Relaxed surfaces of Ir2S3 (Pbcn)

Miller indices refer to the conventional cell with roughly a = 8.5 Å, b = 6.0 Å, c = 6.2 Å. A slab's termination, or an adsorbate's site, needn't be the most stable one. Unless it was free, the lattice is the bulk crystal's, which may come from another functional.

A (100) slab (16 Ir and 24 S atoms), relaxed in r2SCAN:
40
Lattice="6.027 0 0 0 6.1675 0 0 0 29.6257" pbc="T T F"
S 3.666 2.401 7.159
S 2.361 5.485 7.159
Ir 4.436 0.255 7.653
Ir 1.591 3.339 7.653
S 0.299 1.562 8.413
S 5.728 4.645 8.413
Ir 4.51 2.888 9.385
Ir 1.517 5.971 9.385
S 3.659 0.667 9.744
S 2.368 3.75 9.744
S 0.653 0.66 11.405
S 5.374 3.744 11.405
Ir 1.494 2.882 11.76
Ir 4.533 5.966 11.76
S 3.286 1.529 12.681
S 2.741 4.612 12.681
Ir 1.502 0.173 13.598
Ir 4.525 3.257 13.598
S 0.66 2.402 13.968
S 5.367 5.486 13.968
S 3.673 2.402 15.658
S 2.354 5.486 15.658
Ir 4.515 0.173 16.028
Ir 1.511 3.257 16.028
S 0.272 1.529 16.945
S 5.755 4.612 16.945
Ir 4.508 2.882 17.866
Ir 1.519 5.966 17.866
S 3.667 0.66 18.22
S 2.36 3.744 18.22
S 0.645 0.667 19.882
S 5.382 3.75 19.882
Ir 1.496 2.888 20.241
Ir 4.531 5.971 20.241
S 3.313 1.562 21.213
S 2.714 4.645 21.213
Ir 1.423 0.255 21.973
Ir 4.604 3.339 21.973
S 0.652 2.401 22.467
S 5.375 5.485 22.467
